Relaxed structures from a DFT study of an adatom of Pd on free-standing monolayer PdSe2 (pentagonal)

They can include metastable forms and reference structures, such as a clean host or a free molecule. Learned potentials proposed many of the starting structures, and made any amorphous part.

A slab (Pd25Se48, charge +2), relaxed in r2SCAN+rVV10:
73
Lattice="16.9274 11.692 0 -16.9274 11.692 0 0 0 18" pbc="T T F"
Se -14.162 10.142 7.759
Se 2.828 4.364 7.941
Se -12.512 13.143 7.888
Se 4.431 18.787 7.93
Se -1.266 1.417 7.952
Se -2.845 4.349 8.014
Se -6.824 7.254 8.019
Se 10.066 13.065 8.045
Se 8.462 15.991 8.001
Se -1.231 7.282 8.07
Se 4.426 7.27 8.058
Se 8.454 10.132 8.119
Se 14.074 10.129 8.143
Se -8.434 10.23 8.079
Se 2.793 10.183 8.135
Se 4.396 13.072 8.125
Se 10.064 7.225 8.232
Se -2.839 10.208 8.204
Se -8.47 15.988 8.231
Se 2.751 15.977 8.198
Se -6.876 13.103 8.313
Se -1.225 13.111 8.321
Se -2.837 16.001 8.335
Se -1.21 18.925 8.266
Pd -11.872 9.377 8.454
Pd -14.751 12.42 8.569
Pd -0.619 3.641 8.714
Pd -9.051 6.538 8.739
Pd 5.013 3.636 8.771
Pd -3.44 6.558 8.828
Pd 2.2 6.559 8.781
Pd 7.849 12.382 8.825
Pd 13.489 12.394 8.813
Pd 10.671 15.309 8.774
Pd 7.827 6.537 8.931
Pd -6.258 9.464 8.882
Pd -0.62 9.478 8.925
Pd 5.019 9.482 8.871
Pd 10.667 9.471 8.929
Pd 5.017 15.304 8.852
Pd 2.244 18.239 8.918
Pd -0.622 21.203 8.921
Pd -9.11 12.399 8.998
Pd 2.199 12.391 8.962
Pd -3.432 18.244 9.041
Pd -3.45 12.406 9.051
Pd -6.274 15.316 9.075
Pd -0.609 15.33 9.091
Se 1.617 2.943 9.423
Se -9.721 8.759 9.435
Se -11.448 11.612 9.387
Se -0.014 0.1 9.488
Se -4.038 2.944 9.531
Se -0.015 5.848 9.538
Se 7.258 14.623 9.548
Se 5.671 17.541 9.526
Se 1.653 20.541 9.488
Se -5.666 5.846 9.553
Se 5.575 5.858 9.602
Se 1.606 8.755 9.63
Se 5.642 11.707 9.634
Se 11.27 11.726 9.604
Se -4.051 8.758 9.659
Se 7.225 8.78 9.656
Se -9.757 14.636 9.72
Se -4.047 20.5 9.732
Se -5.664 11.655 9.765
Se 0.005 11.674 9.778
Se 1.62 14.608 9.784
Se -5.658 17.561 9.772
Se 0.043 17.584 9.793
Se -4.056 14.625 9.856
Pd -13.554 10.494 10.241

A slab (Pd25Se48, charge +2), relaxed in r2SCAN+rVV10:
73
Lattice="16.9274 11.692 0 -16.9274 11.692 0 0 0 18" pbc="T T F"
Se -1.702 1.736 7.2
Se -2.984 4.434 7.84
Se -1.259 7.292 8.039
Se -6.921 7.289 8.122
Se 10.04 13.103 8.135
Se 2.757 4.245 8.229
Se 4.382 7.206 8.248
Se 10.071 7.266 8.247
Se 2.804 10.14 8.228
Se 8.459 10.138 8.23
Se -2.85 10.214 8.159
Se -8.482 16.021 8.243
Se 8.388 16.022 8.173
Se -8.518 10.188 8.26
Se -6.89 13.116 8.253
Se -1.21 13.118 8.255
Se 4.416 13.073 8.26
Se 2.809 15.985 8.341
Se -2.797 16.06 8.3
Se 14.327 10.232 8.362
Se -12.587 13.026 8.396
Se 4.435 18.896 8.405
Se -14.136 10.049 8.534
Se -1.114 19.019 8.521
Pd -0.787 3.56 8.555
Pd -3.47 6.607 8.8
Pd 13.527 12.49 8.765
Pd 10.64 15.356 8.82
Pd 2.137 6.486 8.938
Pd -6.278 9.501 8.933
Pd -0.636 9.47 8.903
Pd -0.621 0.705 9.002
Pd 4.971 3.588 9.043
Pd -9.085 6.549 8.998
Pd 7.843 6.549 9.001
Pd 5.015 9.443 9
Pd 10.714 9.509 8.959
Pd -9.104 12.414 9.037
Pd -3.441 12.429 8.976
Pd 2.199 12.36 9.022
Pd 7.861 12.375 8.962
Pd -6.257 15.346 8.999
Pd -0.607 15.319 9.095
Pd 5.035 15.288 9.063
Pd -3.379 18.303 9.062
Pd -11.883 9.434 9.179
Pd -14.771 12.299 9.235
Pd 2.227 18.182 9.198
Pd -0.456 21.229 9.442
Se -4.034 3.048 9.467
Se -0.129 5.77 9.477
Se 1.355 2.865 9.638
Se -5.679 5.894 9.593
Se 11.343 11.764 9.607
Se 1.553 8.73 9.698
Se -4.053 8.804 9.655
Se -5.659 11.716 9.736
Se -0.033 11.671 9.743
Se 5.647 11.674 9.745
Se 7.275 14.602 9.736
Se 5.614 5.832 9.754
Se -9.63 8.766 9.823
Se 7.239 8.769 9.758
Se -4.046 14.649 9.77
Se 1.607 14.575 9.838
Se -9.701 14.651 9.77
Se -5.624 17.583 9.752
Se -4 20.544 9.772
Se -11.283 11.686 9.865
Se 5.678 17.5 9.874
Se 0.016 17.497 9.959
Se 1.741 20.354 10.159
Se 0.459 23.051 10.8

A slab (Pd25Se48, charge +2, net moment 2 μB), relaxed in r2SCAN+rVV10:
73
Lattice="16.9274 11.692 0 -16.9274 11.692 0 0 0 18" pbc="T T F"
Se -14.168 10.146 7.743
Se -1.271 1.406 7.938
Se 2.83 4.36 7.932
Se -12.5 13.14 7.887
Se 4.408 18.822 7.853
Se -2.86 4.328 7.975
Se -6.832 7.254 7.96
Se -1.232 7.272 8.036
Se -8.441 10.221 8.025
Se 10.073 13.053 8.029
Se 8.468 15.993 7.95
Se 4.441 7.266 8.077
Se 8.454 10.143 8.126
Se 14.08 10.132 8.108
Se -2.842 10.19 8.123
Se 2.799 10.17 8.097
Se 4.402 13.074 8.078
Se 2.754 15.981 8.102
Se 10.066 7.217 8.184
Se -6.889 13.103 8.226
Se -1.23 13.109 8.222
Se -8.479 16.002 8.212
Se -2.835 16.006 8.238
Se -1.214 18.924 8.199
Pd -11.885 9.395 8.443
Pd -14.745 12.421 8.552
Pd -0.628 3.632 8.682
Pd -9.064 6.54 8.661
Pd 10.67 15.307 8.741
Pd 5.012 3.634 8.779
Pd -3.447 6.549 8.776
Pd 2.206 6.557 8.774
Pd -6.262 9.468 8.823
Pd 7.85 12.391 8.814
Pd 13.481 12.391 8.792
Pd 5.014 15.311 8.777
Pd 2.234 18.237 8.848
Pd 7.835 6.542 8.931
Pd -0.621 9.475 8.858
Pd 5.021 9.484 8.87
Pd 10.67 9.465 8.897
Pd -9.112 12.395 8.924
Pd -3.454 12.4 8.942
Pd 2.198 12.39 8.893
Pd -0.617 21.192 8.862
Pd -6.27 15.317 9.001
Pd -0.609 15.326 8.989
Pd -3.435 18.241 8.972
Se 1.607 2.937 9.405
Se -9.726 8.754 9.384
Se -11.435 11.615 9.401
Se 5.648 17.559 9.439
Se -0.002 0.077 9.453
Se -4.041 2.939 9.513
Se -0.016 5.835 9.484
Se -5.675 5.852 9.505
Se 7.251 14.643 9.491
Se 1.649 20.528 9.491
Se 5.59 5.852 9.617
Se -4.053 8.755 9.589
Se 1.6 8.763 9.603
Se 7.229 8.783 9.647
Se 5.635 11.722 9.602
Se 11.27 11.717 9.601
Se -5.666 11.668 9.688
Se -0.008 11.677 9.677
Se -9.749 14.617 9.681
Se 1.622 14.619 9.698
Se -5.657 17.557 9.737
Se 0.034 17.565 9.712
Se -4.041 20.486 9.683
Se -4.047 14.616 9.75
Pd -13.586 10.504 10.257

A slab (Pd25Se48), relaxed in r2SCAN+rVV10:
73
Lattice="16.9274 11.692 0 -16.9274 11.692 0 0 0 18" pbc="T T F"
Se -2.867 4.37 7.775
Se -1.245 7.291 7.83
Se -1.182 1.368 7.87
Se 4.43 7.24 7.943
Se -2.859 10.199 7.948
Se 2.823 10.186 7.94
Se 2.814 4.299 7.972
Se 10.059 7.231 7.973
Se 8.439 10.168 7.961
Se -6.884 13.083 8.036
Se -1.225 13.113 8.002
Se 4.426 13.107 8.039
Se 10.033 13.112 7.989
Se -8.485 15.996 8.008
Se -6.883 7.243 8.066
Se 14.202 10.111 8.056
Se -8.494 10.157 8.09
Se -12.566 13.056 8.101
Se -2.812 16.032 8.058
Se 2.816 16.02 8.124
Se 8.456 16.018 8.106
Se 4.41 18.933 8.2
Se -1.169 18.958 8.184
Se -14.155 10.13 8.29
Pd -0.638 3.686 8.477
Pd -3.436 6.567 8.647
Pd 13.468 12.365 8.554
Pd 7.842 6.542 8.737
Pd 2.198 6.555 8.652
Pd -0.631 9.49 8.655
Pd 5.024 9.467 8.723
Pd 10.661 9.469 8.705
Pd 5.005 3.614 8.786
Pd -6.258 9.474 8.8
Pd -9.095 12.395 8.825
Pd -3.442 12.411 8.758
Pd 2.206 12.392 8.762
Pd 7.841 12.387 8.77
Pd -6.266 15.317 8.773
Pd -0.612 15.313 8.836
Pd 10.687 15.324 8.793
Pd -3.426 18.251 8.822
Pd -9.075 6.546 8.885
Pd 5.035 15.313 8.862
Pd -11.905 9.466 8.951
Pd -14.75 12.38 8.983
Pd 2.207 18.216 8.969
Pd -0.585 21.149 9.08
Se -0.043 5.881 9.33
Se -3.947 2.912 9.35
Se 1.58 8.774 9.408
Se 11.293 11.695 9.433
Se 1.489 2.976 9.477
Se -5.601 5.856 9.529
Se 5.619 5.859 9.488
Se -4.016 8.783 9.483
Se 7.239 8.774 9.485
Se -5.646 11.705 9.542
Se -0.018 11.687 9.487
Se 5.628 11.68 9.529
Se -4.052 14.631 9.544
Se -5.662 17.553 9.513
Se -4.068 20.485 9.529
Se -9.668 8.779 9.647
Se -11.301 11.72 9.632
Se -9.699 14.634 9.551
Se 1.597 14.59 9.595
Se 7.25 14.594 9.598
Se -0.018 17.507 9.69
Se 5.652 17.525 9.673
Se 1.623 20.407 9.836
Se 0.165 23.256 10.128
Pd -1.44 1.569 10.225

A slab (Pd25Se48), relaxed in r2SCAN+rVV10:
73
Lattice="16.9274 11.692 0 -16.9274 11.692 0 0 0 18" pbc="T T F"
Se -1.639 1.703 7.134
Se -2.997 4.488 7.669
Se -1.245 7.312 7.961
Se -6.941 7.302 8.079
Se -2.848 10.236 8.115
Se 10.047 13.081 8.116
Se 8.367 16.019 8.141
Se 2.715 4.208 8.234
Se 4.36 7.191 8.233
Se 2.805 10.131 8.223
Se 8.487 10.143 8.25
Se -8.526 10.188 8.244
Se -6.896 13.134 8.242
Se -1.203 13.122 8.244
Se -8.476 16.024 8.234
Se 10.082 7.285 8.277
Se 4.414 13.069 8.282
Se -2.767 16.081 8.323
Pd -0.82 3.656 8.369
Se 14.461 10.283 8.407
Se -12.614 12.992 8.352
Se 2.812 15.981 8.38
Se 4.418 18.899 8.479
Se -1.067 19.008 8.54
Pd 13.504 12.509 8.618
Pd -3.475 6.629 8.68
Se -14.143 10.032 8.693
Pd 10.63 15.358 8.748
Pd 2.112 6.469 8.909
Pd -6.279 9.507 8.891
Pd -0.644 9.479 8.864
Pd -3.438 12.438 8.949
Pd -0.622 0.694 9.002
Pd 4.942 3.562 9.021
Pd -9.083 6.547 8.987
Pd 7.844 6.547 8.996
Pd 5.014 9.428 8.986
Pd 10.748 9.532 8.971
Pd 2.2 12.348 9.031
Pd -9.104 12.414 9.02
Pd 7.865 12.372 8.965
Pd -6.252 15.358 9.002
Pd -0.594 15.307 9.117
Pd 5.04 15.279 9.086
Pd -3.35 18.318 9.08
Pd -11.869 9.428 9.232
Se -4.024 3.063 9.293
Pd 2.237 18.156 9.298
Se -0.172 5.78 9.447
Pd -14.747 12.277 9.373
Se -5.657 5.888 9.496
Se 1.231 2.814 9.588
Se -4.051 8.805 9.596
Se 11.373 11.795 9.639
Pd -0.415 21.126 9.624
Se 5.607 5.809 9.715
Se 1.528 8.706 9.661
Se -5.652 11.716 9.699
Se -0.035 11.665 9.736
Se 5.656 11.653 9.744
Se -9.725 14.642 9.741
Se 7.287 14.6 9.735
Se -9.606 8.766 9.836
Se 7.237 8.763 9.757
Se -4.042 14.654 9.761
Se -5.597 17.594 9.757
Se -3.953 20.577 9.757
Se -11.285 11.703 9.87
Se 1.611 14.551 9.863
Se 5.702 17.485 9.896
Se 0.009 17.473 10.021
Se 1.763 20.294 10.316
Se 0.407 23.074 10.866

A slab (Pd25Se48), relaxed in r2SCAN+rVV10:
73
Lattice="16.9274 11.692 0 -16.9274 11.692 0 0 0 18" pbc="T T F"
Se -1.941 1.662 7.402
Pd 0.255 1.206 7.884
Se -3.151 4.51 8.225
Se 2.981 4.341 8.273
Se -1.376 7.374 8.346
Pd -0.88 3.724 8.45
Se 14.128 10.142 8.43
Se 4.477 7.278 8.567
Se -1.196 18.865 8.64
Se 10.053 7.26 8.729
Se -2.92 10.227 8.74
Se 2.839 10.205 8.662
Se -12.367 13.02 8.694
Se 8.444 10.193 8.776
Se -1.245 13.09 8.771
Se 10.009 13.113 8.794
Se -8.461 16.001 8.781
Se -2.84 15.983 8.761
Se -6.926 7.271 8.942
Se -14.003 10.055 8.856
Se -6.87 13.086 8.907
Se 4.438 13.108 8.883
Se 2.846 15.994 8.927
Pd 2.196 6.527 9.042
Se -8.493 10.159 9.017
Pd 13.424 12.437 9.021
Se 8.39 16.034 8.975
Se 4.477 18.89 9.037
Pd -3.496 6.625 9.332
Pd -0.66 9.482 9.303
Pd -0.592 21.13 9.295
Se 1.394 2.94 9.386
Pd 5.04 3.619 9.385
Pd 10.691 9.499 9.434
Pd -14.594 12.326 9.389
Pd -3.425 18.246 9.416
Se -0.077 5.764 9.526
Pd 7.84 6.552 9.482
Pd 5.024 9.47 9.47
Pd 2.197 12.379 9.54
Pd -0.624 15.301 9.543
Pd 10.653 15.34 9.529
Pd -3.45 12.428 9.59
Pd 7.836 12.388 9.628
Pd -6.254 15.34 9.584
Pd 2.206 18.216 9.647
Pd -6.255 9.489 9.694
Pd -9.077 12.414 9.697
Pd -9.092 6.553 9.811
Pd -11.853 9.439 9.766
Pd 5.034 15.298 9.752
Se -3.967 2.971 9.877
Se 16.895 11.687 9.871
Se 1.541 8.675 9.963
Se 5.584 5.864 10.142
Se -3.973 20.528 10.058
Se -0.024 11.641 10.225
Se 11.375 11.718 10.177
Se -5.628 17.598 10.249
Se -5.598 5.851 10.318
Se -3.996 8.796 10.318
Se 7.23 8.766 10.257
Se -9.715 14.679 10.327
Se -0.054 17.544 10.276
Se 1.532 20.453 10.296
Se -11.307 11.732 10.412
Se -5.634 11.724 10.428
Se 5.616 11.656 10.363
Se 1.561 14.582 10.361
Se -4.033 14.666 10.354
Se 7.25 14.583 10.493
Se -9.654 8.788 10.598
Se 5.633 17.508 10.594

A slab (Pd25Se48, net moment 2 μB), relaxed in r2SCAN+rVV10:
73
Lattice="16.9274 11.692 0 -16.9274 11.692 0 0 0 18" pbc="T T F"
Se -1.708 1.671 7.144
Se -2.983 4.442 7.825
Se -1.268 7.296 7.997
Se 2.763 4.241 8.183
Se 4.388 7.213 8.214
Se -6.913 7.282 8.16
Se 2.81 10.144 8.215
Se -2.855 10.222 8.156
Se 10.058 13.092 8.191
Se -8.475 16.019 8.247
Se 8.401 16.015 8.208
Se 10.08 7.273 8.288
Se -8.51 10.18 8.253
Se 8.48 10.155 8.258
Se -12.591 13.022 8.321
Se -6.888 13.121 8.254
Se -1.211 13.124 8.263
Se 4.418 13.075 8.281
Se -2.781 16.076 8.345
Se 14.365 10.239 8.429
Se 2.811 15.982 8.35
Se 4.417 18.904 8.407
Pd -0.779 3.588 8.463
Se -14.154 10.051 8.555
Se -1.117 19.021 8.566
Pd -3.47 6.61 8.788
Pd 13.522 12.477 8.787
Pd 2.141 6.486 8.874
Pd -6.274 9.5 8.946
Pd -0.642 9.471 8.88
Pd 10.649 15.35 8.867
Pd -0.613 0.709 8.996
Pd 4.966 3.584 9.005
Pd -9.082 6.548 9.016
Pd 7.844 6.548 9.002
Pd 5.018 9.442 8.986
Pd 10.723 9.513 9.005
Pd -9.102 12.408 9.02
Pd -3.439 12.431 8.98
Pd 2.201 12.357 9.025
Pd 7.863 12.381 8.999
Pd -6.257 15.346 9.019
Pd -0.597 15.316 9.12
Pd 5.036 15.288 9.076
Pd -3.38 18.301 9.123
Pd -11.885 9.438 9.158
Pd -14.761 12.311 9.222
Pd 2.231 18.178 9.223
Se -0.122 5.766 9.43
Se -4.008 3.044 9.463
Pd -0.463 21.197 9.534
Se 1.319 2.856 9.57
Se -5.651 5.884 9.617
Se 5.608 5.825 9.716
Se 1.542 8.711 9.652
Se -4.046 8.807 9.663
Se -5.654 11.716 9.734
Se -0.028 11.663 9.738
Se 11.355 11.764 9.696
Se -9.639 8.773 9.822
Se 7.236 8.768 9.76
Se -11.295 11.697 9.831
Se 5.648 11.665 9.76
Se -9.718 14.636 9.754
Se -4.047 14.646 9.787
Se 7.271 14.605 9.773
Se -5.626 17.575 9.788
Se -3.999 20.545 9.819
Se 1.614 14.566 9.851
Se 5.674 17.505 9.868
Se 0.025 17.492 10.003
Se 1.737 20.345 10.184
Se -16.472 11.424 10.856

A slab (Pd25Se48, charge +1, net moment 1 μB), relaxed in r2SCAN+rVV10:
73
Lattice="16.9274 11.692 0 -16.9274 11.692 0 0 0 18" pbc="T T F"
Se -14.165 10.143 7.74
Se -1.273 1.408 7.944
Se -12.497 13.142 7.9
Se 4.411 18.814 7.866
Se -2.851 4.34 7.987
Se 2.837 4.363 7.951
Se -6.831 7.259 7.986
Se 10.066 13.056 8.041
Se 8.464 15.99 7.96
Se -1.233 7.282 8.052
Se 4.437 7.264 8.096
Se 8.458 10.133 8.146
Se 14.075 10.129 8.146
Se -8.431 10.233 8.058
Se 2.801 10.173 8.129
Se 4.398 13.066 8.098
Se 2.754 15.979 8.131
Se -2.838 10.204 8.177
Se -1.222 18.919 8.249
Se 10.065 7.221 8.259
Se -6.88 13.107 8.308
Se -1.234 13.112 8.289
Se -8.466 16 8.272
Se -2.842 16.002 8.326
Pd -11.885 9.391 8.446
Pd -14.743 12.418 8.557
Pd -0.626 3.635 8.697
Pd -9.061 6.539 8.683
Pd 5.013 3.633 8.802
Pd -3.443 6.555 8.799
Pd 2.203 6.556 8.79
Pd 7.849 12.386 8.827
Pd 13.483 12.395 8.809
Pd 5.015 15.307 8.795
Pd 10.667 15.308 8.753
Pd -6.259 9.466 8.861
Pd -0.62 9.478 8.902
Pd 5.021 9.482 8.89
Pd 10.67 9.472 8.949
Pd 2.2 12.39 8.929
Pd 2.238 18.238 8.869
Pd -0.617 21.192 8.889
Pd 7.83 6.542 8.978
Pd -9.113 12.399 8.971
Pd -3.451 12.4 9.028
Pd -3.435 18.243 9.046
Pd -6.268 15.318 9.087
Pd -0.608 15.329 9.054
Se 1.604 2.933 9.407
Se -9.732 8.753 9.394
Se -11.437 11.61 9.413
Se 0 0.081 9.462
Se -4.043 2.947 9.521
Se -5.669 5.847 9.519
Se -0.018 5.841 9.516
Se 7.248 14.637 9.513
Se 5.653 17.552 9.458
Se 1.652 20.532 9.499
Se 5.582 5.851 9.644
Se -4.053 8.753 9.634
Se 1.599 8.756 9.627
Se 5.639 11.717 9.629
Se 11.271 11.732 9.619
Se 7.224 8.788 9.688
Se 0.005 11.678 9.741
Se -9.759 14.619 9.732
Se 1.627 14.616 9.734
Se -4.043 20.498 9.74
Se -5.662 11.652 9.757
Se -4.051 14.615 9.848
Se -5.653 17.561 9.811
Se 0.049 17.574 9.761
Pd -13.587 10.505 10.26

A slab (Pd25Se48, charge +1, net moment 1 μB), relaxed in r2SCAN+rVV10:
73
Lattice="16.9274 11.692 0 -16.9274 11.692 0 0 0 18" pbc="T T F"
Se -1.689 1.725 7.182
Se -2.989 4.449 7.821
Se -1.256 7.297 8.027
Se -6.92 7.286 8.134
Se 2.746 4.242 8.217
Se 4.374 7.207 8.247
Se 2.807 10.137 8.244
Se -2.845 10.221 8.156
Se -6.891 13.121 8.243
Se 10.048 13.097 8.161
Se -8.479 16.022 8.226
Se 8.39 16.017 8.191
Se 10.075 7.277 8.265
Se 8.473 10.145 8.256
Se -8.514 10.182 8.25
Se -12.595 13.014 8.347
Se -1.205 13.116 8.256
Se 4.418 13.07 8.289
Se -2.782 16.066 8.305
Se 14.356 10.237 8.382
Se 2.812 15.978 8.361
Se 4.428 18.893 8.417
Pd -0.791 3.587 8.509
Se -1.096 19.013 8.517
Se -14.139 10.049 8.56
Pd 13.525 12.491 8.736
Pd -3.468 6.614 8.789
Pd 10.641 15.354 8.841
Pd 2.129 6.483 8.93
Pd -6.275 9.502 8.93
Pd -0.637 9.472 8.904
Pd -0.619 0.702 8.999
Pd 4.961 3.578 9.015
Pd -9.083 6.548 9.009
Pd 7.845 6.547 8.998
Pd 5.018 9.438 9.01
Pd 10.728 9.517 8.983
Pd -9.104 12.412 9.017
Pd -3.439 12.432 8.97
Pd 2.2 12.356 9.042
Pd 7.866 12.376 8.991
Pd -6.256 15.349 8.993
Pd -0.601 15.315 9.105
Pd 5.038 15.285 9.086
Pd -3.367 18.304 9.07
Pd -11.879 9.433 9.171
Pd 2.229 18.174 9.223
Pd -14.763 12.296 9.265
Se -4.026 3.044 9.446
Se -0.141 5.774 9.486
Pd -0.448 21.201 9.492
Se 1.334 2.858 9.616
Se -5.665 5.893 9.598
Se 5.615 5.818 9.732
Se 1.545 8.719 9.7
Se -4.05 8.809 9.653
Se -5.656 11.719 9.723
Se 11.357 11.772 9.656
Se -9.712 14.644 9.745
Se -9.629 8.771 9.825
Se 7.241 8.764 9.772
Se -11.288 11.692 9.846
Se -0.033 11.67 9.755
Se 5.654 11.664 9.765
Se 7.276 14.603 9.764
Se -4.046 14.652 9.763
Se -5.612 17.582 9.751
Se -3.984 20.545 9.78
Se 1.606 14.567 9.858
Se 5.682 17.501 9.883
Se 0.016 17.492 9.981
Se 1.748 20.34 10.186
Se 0.449 23.064 10.818

A slab (Pd25Se48, charge +1, net moment 1 μB), relaxed in HSE06:
73
Lattice="17.0428 11.6918 0 -17.0428 11.6918 0 0 0 17" pbc="T T F"
Se -14.252 10.146 7.226
Se 4.443 18.814 7.314
Se -1.293 1.409 7.409
Se 2.864 4.353 7.418
Se -6.89 7.251 7.445
Se -12.606 13.13 7.373
Se 8.53 15.985 7.424
Se -2.861 4.333 7.452
Se -1.253 7.272 7.501
Se 4.452 7.254 7.536
Se -8.483 10.225 7.511
Se 4.426 13.062 7.53
Se 10.125 13.057 7.498
Se 8.528 10.133 7.582
Se 14.186 10.128 7.6
Se -2.851 10.194 7.605
Se 2.832 10.167 7.556
Se 2.792 15.981 7.551
Se 10.123 7.221 7.679
Se -6.947 13.094 7.735
Se -1.257 13.106 7.692
Se -8.516 15.996 7.692
Se -2.855 16.002 7.73
Se -1.241 18.926 7.68
Pd -11.97 9.396 7.891
Pd -14.852 12.419 8.019
Pd -0.632 3.636 8.144
Pd -9.124 6.536 8.118
Pd 5.05 3.631 8.237
Pd -3.468 6.554 8.232
Pd 2.216 6.555 8.22
Pd 13.571 12.395 8.245
Pd 5.05 15.305 8.213
Pd 10.74 15.308 8.195
Pd -6.302 9.465 8.287
Pd -0.626 9.478 8.309
Pd 5.056 9.478 8.3
Pd 2.216 12.39 8.324
Pd 7.902 12.385 8.252
Pd 2.256 18.234 8.274
Pd -0.623 21.195 8.324
Pd 7.885 6.542 8.381
Pd 10.742 9.47 8.364
Pd -9.177 12.395 8.397
Pd -3.476 12.399 8.422
Pd -0.617 15.327 8.433
Pd -3.46 18.241 8.446
Pd -6.311 15.315 8.479
Se 1.603 2.936 8.836
Se -9.811 8.755 8.804
Se -11.504 11.61 8.834
Se -0.004 0.087 8.888
Se -4.082 2.947 8.942
Se -0.011 5.85 8.931
Se -5.696 5.851 8.937
Se 7.283 14.635 8.925
Se 5.7 17.549 8.868
Se 1.662 20.534 8.894
Se 5.637 5.854 9.039
Se -4.089 8.761 9.033
Se 1.599 8.765 9.016
Se 5.683 11.714 9.02
Se 11.356 11.729 9.028
Se 7.266 8.788 9.073
Se -5.691 11.66 9.145
Se 0.011 11.688 9.107
Se -9.818 14.628 9.126
Se 1.621 14.62 9.098
Se 0.057 17.569 9.132
Se -4.083 20.492 9.135
Se -4.087 14.619 9.211
Se -5.684 17.558 9.183
Pd -13.671 10.486 9.774

A slab (Pd25Se48, charge +1, net moment 1 μB), relaxed in HSE06:
73
Lattice="17.0428 11.6918 0 -17.0428 11.6918 0 0 0 17" pbc="T T F"
Se -1.715 1.754 6.737
Se -2.968 4.431 7.382
Se -6.972 7.283 7.65
Se -1.269 7.285 7.581
Se 2.775 4.244 7.747
Se -2.85 10.209 7.685
Se 10.105 13.091 7.673
Se -8.531 16.017 7.748
Se 8.462 16.012 7.695
Se 4.395 7.204 7.768
Se 10.131 7.272 7.785
Se 2.835 10.132 7.756
Se 8.537 10.139 7.768
Se -8.555 10.181 7.759
Se -6.945 13.117 7.759
Se -1.229 13.106 7.761
Se 4.437 13.064 7.783
Se 2.839 15.979 7.84
Se -2.808 16.057 7.806
Se 14.41 10.217 7.864
Se -12.68 13.016 7.859
Se 4.448 18.896 7.903
Se -1.132 19.004 7.985
Pd -0.773 3.585 8.073
Se -14.216 10.067 8.054
Pd 13.602 12.482 8.227
Pd -3.49 6.608 8.309
Pd 10.711 15.351 8.337
Pd 2.15 6.489 8.443
Pd -6.317 9.499 8.428
Pd -0.637 9.472 8.418
Pd -0.624 0.699 8.501
Pd 5.003 3.582 8.514
Pd -9.146 6.547 8.487
Pd 7.897 6.548 8.499
Pd 5.052 9.44 8.5
Pd 10.792 9.513 8.483
Pd -9.162 12.411 8.511
Pd -3.464 12.427 8.466
Pd 2.215 12.359 8.519
Pd 7.913 12.375 8.476
Pd -6.301 15.346 8.492
Pd 5.067 15.287 8.55
Pd -11.96 9.435 8.644
Pd -0.612 15.314 8.569
Pd -3.399 18.298 8.553
Pd 2.241 18.178 8.674
Pd -14.851 12.304 8.766
Se -4.077 3.028 8.933
Pd -0.474 21.2 8.923
Se -0.118 5.784 9.01
Se 1.384 2.877 9.135
Se -5.699 5.891 9.074
Se -4.089 8.808 9.14
Se 11.43 11.772 9.135
Se 5.663 5.822 9.212
Se 1.558 8.731 9.186
Se 7.281 8.77 9.247
Se -5.686 11.721 9.199
Se -0.02 11.681 9.224
Se 5.696 11.672 9.228
Se -9.785 14.646 9.225
Se 7.306 14.608 9.22
Se -4.084 14.653 9.232
Se -5.644 17.581 9.228
Se -9.71 8.773 9.281
Se -11.353 11.693 9.314
Se 1.603 14.578 9.297
Se 5.724 17.504 9.325
Se -4.024 20.542 9.252
Se 0.023 17.5 9.408
Se 1.723 20.353 9.607
Se 0.471 23.028 10.263

A slab (Pd25Se48), relaxed in HSE06:
73
Lattice="17.0428 11.6918 0 -17.0428 11.6918 0 0 0 17" pbc="T T F"
Se -1.673 1.73 6.676
Se -2.987 4.482 7.212
Se -1.258 7.304 7.529
Se -6.998 7.306 7.615
Se 10.092 13.077 7.619
Se -2.854 10.226 7.673
Se 8.425 16.021 7.655
Se 2.735 4.192 7.79
Se 4.381 7.184 7.769
Se 10.138 7.279 7.793
Se 2.83 10.125 7.755
Se 8.548 10.137 7.759
Se -8.569 10.185 7.797
Se -6.946 13.129 7.786
Se -1.225 13.111 7.777
Se 4.431 13.065 7.801
Se -8.527 16.016 7.773
Se -2.787 16.073 7.846
Pd -0.819 3.657 7.918
Se 14.532 10.278 7.874
Se -12.685 12.989 7.899
Se 2.842 15.983 7.898
Se 4.445 18.903 8.027
Se -1.098 18.999 8.026
Pd 13.566 12.511 8.085
Pd -3.497 6.625 8.206
Se -14.203 10.04 8.241
Pd 10.69 15.358 8.23
Pd 2.131 6.465 8.438
Pd -6.319 9.507 8.419
Pd -0.645 9.479 8.398
Pd -0.624 0.698 8.499
Pd 4.983 3.562 8.545
Pd -9.145 6.547 8.501
Pd 7.898 6.547 8.503
Pd 5.047 9.427 8.49
Pd 10.813 9.532 8.458
Pd -3.461 12.435 8.474
Pd 2.214 12.35 8.535
Pd 7.91 12.371 8.451
Pd -6.294 15.359 8.517
Pd -9.157 12.414 8.552
Pd -0.602 15.307 8.609
Pd 5.072 15.279 8.585
Pd -3.378 18.32 8.567
Se -4.085 3.055 8.757
Pd -11.936 9.428 8.77
Pd 2.251 18.161 8.795
Pd -14.813 12.274 8.914
Se -0.15 5.785 8.975
Se -5.692 5.882 8.974
Se 1.264 2.816 9.125
Se -4.089 8.801 9.106
Se 11.439 11.798 9.102
Pd -0.428 21.127 9.082
Se 5.658 5.814 9.213
Se 1.54 8.712 9.161
Se 7.281 8.77 9.233
Se -5.679 11.719 9.205
Se -0.022 11.674 9.232
Se 5.7 11.657 9.22
Se -9.795 14.648 9.246
Se 7.323 14.601 9.206
Se -5.628 17.602 9.237
Se -3.981 20.594 9.212
Se -9.672 8.765 9.347
Se 1.608 14.56 9.334
Se -4.077 14.661 9.253
Se -11.34 11.708 9.382
Se 5.751 17.481 9.386
Se 0.012 17.483 9.474
Se 1.74 20.305 9.786
Se 0.427 23.054 10.324
